Relaxed crystal structures

Fe2Au5As3 (Fmmm), relaxed in r2SCAN+rVV10:
{"group": "Fmmm", "cell": {"a": 5.924, "b": 6.792, "c": 17.649}, "sites": [["Fe", "8i", 0, 0, 0.3147], ["Au", "4a", 0, 0, 0], ["Au", "16j", 0.25, 0.25, 0.0981], ["As", "4b", 0, 0, 0.5], ["As", "8f", 0.25, 0.25, 0.25]]}

Fe2Au5As3 (I4/mmm), relaxed in r2SCAN+rVV10:
{"group": "I4/mmm", "cell": {"a": 4.115, "c": 20.483}, "sites": [["Fe", "4d", 0, 0.5, 0.25], ["Au", "2a", 0, 0, 0], ["Au", "8g", 0, 0.5, 0.1023], ["As", "2b", 0, 0, 0.5], ["As", "4e", 0, 0, 0.3099]]}

FeAu3As (I4/mmm), relaxed in r2SCAN+rVV10:
{"group": "I4/mmm", "cell": {"a": 4.068, "c": 20.722}, "sites": [["Fe", "4d", 0, 0.5, 0.25], ["Au", "2a", 0, 0, 0], ["Au", "8g", 0, 0.5, 0.1017], ["Au", "2b", 0, 0, 0.5], ["As", "4e", 0, 0, 0.3076]]}

Fe2Au5As3 (P21), relaxed in r2SCAN+rVV10:
{"group": "P2_1", "cell": {"a": 2.976, "b": 5.062, "c": 22.158, "beta": 93.79}, "sites": [["Fe", "2a", 0.1456, 0, 0.2907], ["Fe", "2a", 0.2834, 0.9942, 0.5683], ["Au", "2a", 0.0051, 0.1046, 0.0779], ["Au", "2a", 0.0964, 0.6002, 0.1368], ["Au", "2a", 0.3648, 0.1101, 0.7546], ["Au", "2a", 0.4284, 0.6063, 0.8119], ["Au", "2a", 0.4501, 0.113, 0.9701], ["As", "2a", 0.1999, 0.8147, 0.3969], ["As", "2a", 0.2357, 0.1808, 0.4703], ["As", "2a", 0.3305, 0.8154, 0.6645]]}

Fe2Au5As3 (Pm), relaxed in r2SCAN+rVV10:
{"group": "Pm", "cell": {"a": 5.179, "b": 2.862, "c": 33.181, "beta": 90.47}, "sites": [["Fe", "1a", 0, 0, 0.9955], ["Fe", "1b", 0.3596, 0.5, 0.9752], ["Fe", "1b", 0.5164, 0.5, 0.0915], ["Fe", "1a", 0.0234, 0, 0.1806], ["Fe", "1b", 0.5278, 0.5, 0.2705], ["Fe", "1a", 0.0262, 0, 0.3617], ["As", "1b", 0.6824, 0.5, 0.0261], ["As", "1a", 0.1974, 0, 0.0652], ["As", "1a", 0.8419, 0, 0.1155], ["As", "1b", 0.3432, 0.5, 0.1562], ["As", "1b", 0.7031, 0.5, 0.2054], ["As", "1a", 0.2054, 0, 0.2459], ["As", "1a", 0.8494, 0, 0.2949], ["As", "1b", 0.3557, 0.5, 0.3362], ["As", "1b", 0.706, 0.5, 0.391], ["Au", "1b", 0.2249, 0.5, 0.4263], ["Au", "1b", 0.9032, 0.5, 0.492], ["Au", "1a", 0.418, 0, 0.4925], ["Au", "1a", 0.0914, 0, 0.5631], ["Au", "1b", 0.5927, 0.5, 0.5627], ["Au", "1a", 0.7714, 0, 0.6332], ["Au", "1b", 0.2737, 0.5, 0.6331], ["Au", "1a", 0.454, 0, 0.7038], ["Au", "1b", 0.9535, 0.5, 0.7032], ["Au", "1a", 0.1306, 0, 0.7733], ["Au", "1b", 0.6372, 0.5, 0.7745], ["Au", "1a", 0.8204, 0, 0.847], ["Au", "1b", 0.3067, 0.5, 0.8425], ["Au", "1a", 0.4706, 0, 0.9117], ["Au", "1b", 0.9587, 0.5, 0.9246]]}

Fe2Au5As3 (Pmn21), relaxed in r2SCAN+rVV10:
{"group": "Pmn2_1", "cell": {"a": 2.881, "b": 65.103, "c": 5.177}, "sites": [["Fe", "2a", 0, 0.9771, 0.007], ["Fe", "2a", 0, 0.0687, 0.0069], ["Fe", "2a", 0, 0.8856, 0.0074], ["Fe", "2a", 0, 0.1604, 0.0073], ["Fe", "2a", 0, 0.7915, -0.0014], ["Fe", "2a", 0, 0.219, 0.8527], ["As", "2a", 0, 0.0103, 0.1854], ["As", "2a", 0, 0.0355, 0.8286], ["As", "2a", 0, 0.944, 0.8283], ["As", "2a", 0, 0.9188, 0.1852], ["As", "2a", 0, 0.1018, 0.1864], ["As", "2a", 0, 0.1269, 0.8282], ["As", "2a", 0, 0.8526, 0.8246], ["As", "2a", 0, 0.8272, 0.1863], ["As", "2a", 0, 0.1931, 0.1767], ["Au", "2a", 0, 0.2447, 0.4605], ["Au", "2a", 0, 0.749, 0.4757], ["Au", "2a", 0, 0.2861, 0.8147], ["Au", "2a", 0, 0.716, 0.8285], ["Au", "2a", 0, 0.3206, 0.1522], ["Au", "2a", 0, 0.6786, 0.1463], ["Au", "2a", 0, 0.3569, 0.4745], ["Au", "2a", 0, 0.6434, 0.4765], ["Au", "2a", 0, 0.3925, 0.801], ["Au", "2a", 0, 0.6074, 0.8007], ["Au", "2a", 0, 0.4283, 0.1259], ["Au", "2a", 0, 0.5717, 0.1263], ["Au", "2a", 0, 0.464, 0.4515], ["Au", "2a", 0, 0.536, 0.4517], ["Au", "2a", 0, 0.5, 0.776]]}

Fe2Au5As3 (Pm), relaxed in r2SCAN+rVV10:
{"group": "Pm", "cell": {"a": 5.193, "b": 2.874, "c": 86.061, "beta": 89.38}, "sites": [["Fe", "1a", 0, 0, 0.998], ["Fe", "1b", 0.356, 0.5, 0.9907], ["Fe", "1b", 0.5034, 0.5, 0.0348], ["Fe", "1a", -0.0021, 0, 0.0692], ["Fe", "1b", 0.4912, 0.5, 0.1038], ["Fe", "1a", -0.015, 0, 0.1384], ["Fe", "1b", 0.4788, 0.5, 0.173], ["Fe", "1a", -0.0274, 0, 0.2076], ["Fe", "1b", 0.4665, 0.5, 0.2422], ["Fe", "1a", -0.0396, 0, 0.2768], ["Fe", "1b", 0.4545, 0.5, 0.3114], ["Fe", "1a", -0.0524, 0, 0.346], ["Fe", "1b", 0.4418, 0.5, 0.381], ["Fe", "1b", 0.7771, 0.5, 0.4109], ["Fe", "1a", 0.0233, 0, 0.4285], ["Fe", "1a", 0.536, 0, 0.429], ["As", "1b", 0.6829, 0.5, 0.01], ["As", "1a", 0.1861, 0, 0.025], ["As", "1a", 0.8206, 0, 0.0442], ["As", "1b", 0.3202, 0.5, 0.0597], ["As", "1b", 0.6746, 0.5, 0.0787], ["As", "1a", 0.1711, 0, 0.0943], ["As", "1a", 0.811, 0, 0.1133], ["As", "1b", 0.3083, 0.5, 0.1289], ["As", "1b", 0.6616, 0.5, 0.1479], ["As", "1a", 0.159, 0, 0.1635], ["As", "1a", 0.7988, 0, 0.1825], ["As", "1b", 0.2959, 0.5, 0.1981], ["As", "1b", 0.6493, 0.5, 0.2171], ["As", "1a", 0.1467, 0, 0.2327], ["As", "1a", 0.7866, 0, 0.2517], ["As", "1b", 0.2835, 0.5, 0.2673], ["As", "1b", 0.6369, 0.5, 0.2863], ["As", "1a", 0.1348, 0, 0.3019], ["As", "1a", 0.7744, 0, 0.3209], ["As", "1b", 0.2699, 0.5, 0.3365], ["As", "1b", 0.6247, 0.5, 0.3556], ["As", "1a", 0.1318, 0, 0.3708], ["As", "1a", 0.7667, 0, 0.3886], ["As", "1b", 0.2842, 0.5, 0.4081], ["Au", "1a", 0.776, 0, 0.4553], ["Au", "1b", 0.2726, 0.5, 0.4512], ["Au", "1a", 0.4303, 0, 0.4806], ["Au", "1b", 0.944, 0.5, 0.4818], ["Au", "1a", 0.109, 0, 0.5085], ["Au", "1b", 0.6045, 0.5, 0.5081], ["Au", "1a", 0.7763, 0, 0.5352], ["Au", "1b", 0.2779, 0.5, 0.5354], ["Au", "1a", 0.4483, 0, 0.5624], ["Au", "1b", 0.9475, 0.5, 0.5623], ["Au", "1a", 0.1183, 0, 0.5893], ["Au", "1b", 0.6186, 0.5, 0.5894], ["Au", "1a", 0.7892, 0, 0.6164], ["Au", "1b", 0.2891, 0.5, 0.6164], ["Au", "1a", 0.4596, 0, 0.6434], ["Au", "1b", 0.9597, 0.5, 0.6434], ["Au", "1a", 0.1304, 0, 0.6704], ["Au", "1b", 0.6302, 0.5, 0.6704], ["Au", "1a", 0.8009, 0, 0.6974], ["Au", "1b", 0.3009, 0.5, 0.6974], ["Au", "1a", 0.4717, 0, 0.7244], ["Au", "1b", 0.9715, 0.5, 0.7244], ["Au", "1a", 0.1424, 0, 0.7514], ["Au", "1b", 0.6421, 0.5, 0.7514], ["Au", "1a", 0.8131, 0, 0.7784], ["Au", "1b", 0.3128, 0.5, 0.7785], ["Au", "1a", 0.4838, 0, 0.8054], ["Au", "1b", 0.9834, 0.5, 0.8055], ["Au", "1a", 0.1546, 0, 0.8325], ["Au", "1b", 0.6541, 0.5, 0.8325], ["Au", "1a", 0.8249, 0, 0.8595], ["Au", "1b", 0.3251, 0.5, 0.8595], ["Au", "1a", 0.4964, 0, 0.8866], ["Au", "1b", 0.9947, 0.5, 0.8864], ["Au", "1a", 0.1639, 0, 0.9133], ["Au", "1b", 0.6682, 0.5, 0.9137], ["Au", "1a", 0.8417, 0, 0.9413], ["Au", "1b", 0.3292, 0.5, 0.94], ["Au", "1a", 0.4925, 0, 0.9666], ["Au", "1b", 0.9769, 0.5, 0.9706]]}

Fe2Au5As3 (P1), relaxed in r2SCAN+rVV10:
{"group": "P1", "cell": {"a": 6.622, "b": 10.473, "c": 19.804, "alpha": 88.79, "beta": 88.51, "gamma": 80.17}, "sites": [["Fe", "1a", 0, 0, 0], ["Fe", "1a", 0.0001, 0.4984, 0.8646], ["Fe", "1a", 0.2132, 0.755, 0.2712], ["Fe", "1a", 0.2369, 0.2487, 0.1322], ["Fe", "1a", 0.2413, 0.264, 0.8655], ["Fe", "1a", 0.2459, 0.754, 0.9991], ["Fe", "1a", 0.4865, 0.4814, 0.2707], ["Fe", "1a", 0.4892, 0.9986, 0.1316], ["Fe", "1a", 0.4917, 0.5079, 1], ["Fe", "1a", 0.5045, 0.0025, 0.8649], ["Fe", "1a", 0.7133, 0.2549, 0.2707], ["Fe", "1a", 0.7362, 0.7488, 0.132], ["Fe", "1a", 0.7447, 0.7607, 0.8649], ["Fe", "1a", 0.7475, 0.2523, 0.999], ["Fe", "1a", 0.9861, 0.5002, 0.1314], ["Fe", "1a", 0.9876, 0.9811, 0.2706], ["Au", "1a", 0.014, 0.3438, 0.3265], ["Au", "1a", 0.0578, 0.8571, 0.8017], ["Au", "1a", 0.0953, 0.0347, 0.6917], ["Au", "1a", 0.1327, 0.2126, 0.5848], ["Au", "1a", 0.1392, 0.3881, 0.7512], ["Au", "1a", 0.1643, 0.3907, 0.4776], ["Au", "1a", 0.1772, 0.5683, 0.6469], ["Au", "1a", 0.2066, 0.5698, 0.3673], ["Au", "1a", 0.2099, 0.7445, 0.541], ["Au", "1a", 0.2437, 0.921, 0.4352], ["Au", "1a", 0.2641, 0.0936, 0.3264], ["Au", "1a", 0.3048, 0.6055, 0.8026], ["Au", "1a", 0.3456, 0.7842, 0.6924], ["Au", "1a", 0.3825, 0.9622, 0.5854], ["Au", "1a", 0.3865, 0.1382, 0.7553], ["Au", "1a", 0.4168, 0.1381, 0.4774], ["Au", "1a", 0.4282, 0.3164, 0.6469], ["Au", "1a", 0.4478, 0.3172, 0.3724], ["Au", "1a", 0.4601, 0.4942, 0.5413], ["Au", "1a", 0.4954, 0.6716, 0.4356], ["Au", "1a", 0.5145, 0.8443, 0.3265], ["Au", "1a", 0.5574, 0.357, 0.802], ["Au", "1a", 0.5937, 0.5344, 0.6919], ["Au", "1a", 0.6334, 0.7127, 0.5851], ["Au", "1a", 0.6405, 0.8887, 0.7525], ["Au", "1a", 0.664, 0.8907, 0.4775], ["Au", "1a", 0.6762, 0.0678, 0.6473], ["Au", "1a", 0.7069, 0.07, 0.3672], ["Au", "1a", 0.7101, 0.2439, 0.541], ["Au", "1a", 0.7446, 0.4211, 0.4354], ["Au", "1a", 0.7631, 0.5933, 0.3264], ["Au", "1a", 0.8082, 0.1071, 0.8024], ["Au", "1a", 0.8439, 0.2839, 0.6919], ["Au", "1a", 0.8824, 0.4624, 0.5855], ["Au", "1a", 0.887, 0.6369, 0.7548], ["Au", "1a", 0.9167, 0.6384, 0.4775], ["Au", "1a", 0.9286, 0.8167, 0.6475], ["Au", "1a", 0.9469, 0.8169, 0.3722], ["Au", "1a", 0.9594, 0.994, 0.5414], ["Au", "1a", 0.9956, 0.1715, 0.4355], ["As", "1a", 0.0108, 0.8407, 0.0849], ["As", "1a", 0.0132, 0.3417, 0.0469], ["As", "1a", 0.1937, 0.4003, 0.2194], ["As", "1a", 0.2124, 0.9095, 0.9106], ["As", "1a", 0.2147, 0.9068, 0.1776], ["As", "1a", 0.2266, 0.418, 0.9552], ["As", "1a", 0.2621, 0.5922, 0.086], ["As", "1a", 0.2639, 0.0916, 0.0467], ["As", "1a", 0.4433, 0.1509, 0.2195], ["As", "1a", 0.4599, 0.6569, 0.1816], ["As", "1a", 0.4618, 0.6593, 0.9105], ["As", "1a", 0.4768, 0.1638, 0.9533], ["As", "1a", 0.5116, 0.3407, 0.0839], ["As", "1a", 0.5137, 0.842, 0.0468], ["As", "1a", 0.6953, 0.9002, 0.2192], ["As", "1a", 0.7108, 0.4079, 0.9114], ["As", "1a", 0.7131, 0.4072, 0.1771], ["As", "1a", 0.7303, 0.9152, 0.9545], ["As", "1a", 0.7622, 0.5931, 0.0465], ["As", "1a", 0.7634, 0.0919, 0.0853], ["As", "1a", 0.9411, 0.6506, 0.2193], ["As", "1a", 0.9605, 0.1561, 0.1816], ["As", "1a", 0.962, 0.16, 0.9113], ["As", "1a", 0.9774, 0.6631, 0.9531]]}

Fe2Au5As3 (Cmc21), relaxed in r2SCAN+rVV10:
{"group": "Cmc2_1", "cell": {"a": 7.744, "b": 13.758, "c": 6.714}, "sites": [["Fe", "4a", 0, 0.682, 0.06], ["Fe", "4a", 0, 0.7947, 0.359], ["Au", "8b", 0.3072, 0.0943, 0.3669], ["Au", "4a", 0, 0.4382, 0.2182], ["Au", "8b", 0.8179, 0.2647, 0.1885], ["As", "4a", 0, 0.1419, 0.5229], ["As", "8b", 0.2745, 0.4042, 0.4778]]}

Au7As3 (Cmc21), no spin, relaxed in r2SCAN+rVV10:
{"group": "Cmc2_1", "cell": {"a": 6.782, "b": 17.457, "c": 6.538}, "sites": [["Au", "4a", 0, 0.6604, 0.1233], ["Au", "4a", 0, 0.8412, 0.2134], ["Au", "8b", 0.2015, 0.0617, 0.2788], ["Au", "4a", 0, 0.4054, 0.06], ["Au", "8b", 0.7832, 0.2666, -0.026], ["As", "4a", 0, 0.1913, 0.2472], ["As", "8b", 0.2312, 0.4254, 0.3588]]}

Fe2Au5As3 (P21/c), relaxed in r2SCAN+rVV10:
{"group": "P2_1/c", "cell": {"a": 35.734, "b": 3.089, "c": 11.922, "beta": 97.73}, "sites": [["Fe", "4e", 0.0032, 0.248, 0.1532], ["Fe", "4e", 0.0761, 0.7462, 0.4247], ["Fe", "4e", 0.1505, 0.2417, 0.1983], ["Fe", "4e", 0.1544, 0.7387, 0.5043], ["Au", "4e", 0.2524, 0.5454, 0.3772], ["Au", "4e", 0.2705, 0.0571, 0.5839], ["Au", "4e", 0.3027, -0.0003, 0.2716], ["Au", "4e", 0.3272, 0.5059, 0.4721], ["Au", "4e", 0.3536, 0.0024, 0.6648], ["Au", "4e", 0.3811, 0.0002, 0.3645], ["Au", "4e", 0.4072, 0.5009, 0.5611], ["Au", "4e", 0.4334, 0.4995, 0.2574], ["Au", "4e", 0.4603, 0, 0.4547], ["Au", "4e", 0.4868, -0.0002, 0.1518], ["As", "4e", 0.0328, 0.2482, 0.4817], ["As", "4e", 0.0483, 0.7471, 0.2346], ["As", "4e", 0.105, 0.7449, 0.1173], ["As", "4e", 0.1213, 0.2433, 0.3698], ["As", "4e", 0.1847, 0.7309, 0.3293], ["As", "4e", 0.1995, 0.2283, 0.5869]]}

Fe3As4 (C2/m), relaxed in r2SCAN+rVV10:
{"group": "C2/m", "cell": {"a": 11.819, "b": 3.224, "c": 5.959, "beta": 115.57}, "sites": [["Fe", "2a", 0, 0, 0], ["Fe", "4i", 0.2603, 0, 0.3106], ["As", "4i", 0.0931, 0, 0.439], ["As", "4i", 0.3591, 0, 0.0293]]}
